Relaxed crystal structures

LaMoO4Br (Pc), relaxed in r2SCAN:
{"group": "Pc", "cell": {"a": 9.854, "b": 5.864, "c": 8.109, "beta": 90.05}, "sites": [["La", "2a", 0, 0.0458, 0], ["La", "2a", 0.4366, 0.4532, 0.2488], ["Mo", "2a", 0.5789, 0.0029, 0.0351], ["Mo", "2a", 0.8577, 0.4932, 0.7849], ["O", "2a", 0.4916, 0.2673, 0.5199], ["O", "2a", 0.4952, 0.2609, 0.97], ["O", "2a", 0.5678, 0.0611, 0.2483], ["O", "2a", 0.6839, 0.491, 0.7423], ["O", "2a", 0.7528, 0.0147, 0.4949], ["O", "2a", 0.8683, 0.4372, 0.9984], ["O", "2a", 0.9411, 0.2328, 0.2702], ["O", "2a", 0.9456, 0.239, 0.721], ["Br", "2a", 0.1903, 0.4985, 0.9974], ["Br", "2a", 0.2462, 0.0008, 0.2474]]}

LaMoO4Cl (Pc), relaxed in r2SCAN:
{"group": "Pc", "cell": {"a": 9.619, "b": 5.837, "c": 8.021, "beta": 90.04}, "sites": [["La", "2a", 0, 0.0499, 0], ["La", "2a", 0.4178, 0.449, 0.2492], ["Mo", "2a", 0.5667, 0.0023, 0.0347], ["Mo", "2a", 0.8511, 0.4935, 0.7838], ["O", "2a", 0.4751, 0.2675, 0.5232], ["O", "2a", 0.4803, 0.2601, 0.9683], ["O", "2a", 0.5543, 0.0642, 0.2502], ["O", "2a", 0.6729, 0.4903, 0.7425], ["O", "2a", 0.7449, 0.0163, 0.4961], ["O", "2a", 0.8627, 0.4339, 0.9997], ["O", "2a", 0.9371, 0.2319, 0.2731], ["O", "2a", 0.9433, 0.2406, 0.7189], ["Cl", "2a", 0.1853, 0.4891, 0.9963], ["Cl", "2a", 0.2323, 0.0097, 0.2479]]}

LaCrO4Cl (C2/m), relaxed in r2SCAN:
{"group": "C2/m", "cell": {"a": 10.296, "b": 7.448, "c": 6.84, "beta": 104.2}, "sites": [["La", "4i", 0.2256, 0, 0.1276], ["Cr", "4i", 0.1369, 0.5, 0.2626], ["O", "4i", 0.2137, 0.5, 0.4989], ["O", "4i", 0.977, 0.5, 0.2388], ["O", "8j", 0.1821, 0.3253, 0.1419], ["Cl", "4i", 0.9784, 0, 0.2396]]}

La(SeO4)Br (C2/m), relaxed in r2SCAN:
{"group": "C2/m", "cell": {"a": 10.527, "b": 7.383, "c": 6.954, "beta": 104.01}, "sites": [["La", "4i", 0.2333, 0, 0.1446], ["Se", "4i", 0.1338, 0.5, 0.2595], ["O", "4i", 0.2095, 0.5, 0.4927], ["O", "4i", 0.9764, 0.5, 0.2304], ["O", "8j", 0.1822, 0.3269, 0.141], ["Br", "4i", 0.9746, 0, 0.2438]]}

La(BrO)(CO3) (Amm2), relaxed in r2SCAN:
{"group": "Amm2", "cell": {"a": 5.073, "b": 5.415, "c": 8.598}, "sites": [["La", "2a", 0, 0, 0], ["C", "2a", 0, 0, 0.3461], ["O", "2a", 0, 0, 0.4944], ["O", "4d", 0, 0.2033, 0.2694], ["O", "2b", 0.5, 0, 0.9486], ["Br", "2b", 0.5, 0, 0.7333]]}

La(SeO4)Br (Pc), relaxed in r2SCAN:
{"group": "Pc", "cell": {"a": 9.549, "b": 5.376, "c": 8.865, "beta": 90.09}, "sites": [["La", "2a", 0, 0.0218, 0], ["La", "2a", 0.4504, 0.4777, 0.2493], ["Se", "2a", 0.5895, 0.0068, 0.041], ["Se", "2a", 0.8606, 0.484, 0.7902], ["O", "2a", 0.5017, 0.2505, 0.4998], ["O", "2a", 0.5103, 0.2602, 0.9771], ["O", "2a", 0.5751, 0.0447, 0.2233], ["O", "2a", 0.6995, 0.4722, 0.7306], ["O", "2a", 0.7504, 0.0235, 0.4835], ["O", "2a", 0.8755, 0.4548, 0.9731], ["O", "2a", 0.9378, 0.2491, 0.2478], ["O", "2a", 0.9502, 0.2395, 0.7294], ["Br", "2a", 0.1995, 0.5018, 0.9972], ["Br", "2a", 0.2508, 0, 0.2475]]}

LaMoO4Br (P-1), relaxed in r2SCAN:
{"group": "P-1", "cell": {"a": 6.392, "b": 6.785, "c": 7.11, "alpha": 104.18, "beta": 101.57, "gamma": 69.93}, "sites": [["La", "2i", 0.2305, 0.2324, 0.1277], ["Mo", "2i", 0.618, 0.651, 0.2642], ["O", "2i", 0.6729, 0.7295, 0.5177], ["O", "2i", 0.4448, 0.488, 0.2111], ["O", "2i", 0.8715, 0.5214, 0.1553], ["O", "2i", 0.4936, 0.8714, 0.1401], ["Br", "2i", 0.938, 0.0279, 0.2491]]}

LaCrO4F (Pnma), relaxed in BEEF-vdW:
{"group": "Pnma", "cell": {"a": 8.984, "b": 7.61, "c": 7.007}, "sites": [["La", "4c", 0.0391, 0.25, 0.146], ["Cr", "4c", 0.9011, 0.25, 0.6935], ["O", "4c", 0.0096, 0.25, 0.5069], ["O", "4c", 0.7289, 0.25, 0.6212], ["O", "8d", 0.9346, 0.0757, 0.8344], ["F", "4c", 0.2827, 0.25, 0.287]]}

La(SO4)I (P-1), relaxed in BEEF-vdW:
{"group": "P-1", "cell": {"a": 5.885, "b": 7.085, "c": 6.937, "alpha": 101.79, "beta": 98.77, "gamma": 68.36}, "sites": [["La", "2i", 0.2717, 0.2559, 0.1618], ["S", "2i", 0.6138, 0.6544, 0.2625], ["O", "2i", 0.6874, 0.711, 0.4731], ["O", "2i", 0.4515, 0.534, 0.2407], ["O", "2i", 0.8418, 0.5369, 0.1527], ["O", "2i", 0.4872, 0.8393, 0.1624], ["I", "2i", 0.8806, 0.0553, 0.2501]]}

LaWO4Br (P-1), relaxed in r2SCAN:
{"group": "P-1", "cell": {"a": 6.456, "b": 6.769, "c": 7.145, "alpha": 104.25, "beta": 102.11, "gamma": 69.86}, "sites": [["La", "2i", 0.231, 0.2319, 0.1296], ["W", "2i", 0.6211, 0.6469, 0.2623], ["O", "2i", 0.6763, 0.7228, 0.5177], ["O", "2i", 0.4478, 0.4815, 0.204], ["O", "2i", 0.8738, 0.5178, 0.1561], ["O", "2i", 0.4967, 0.8728, 0.143], ["Br", "2i", 0.9473, 0.019, 0.2481]]}
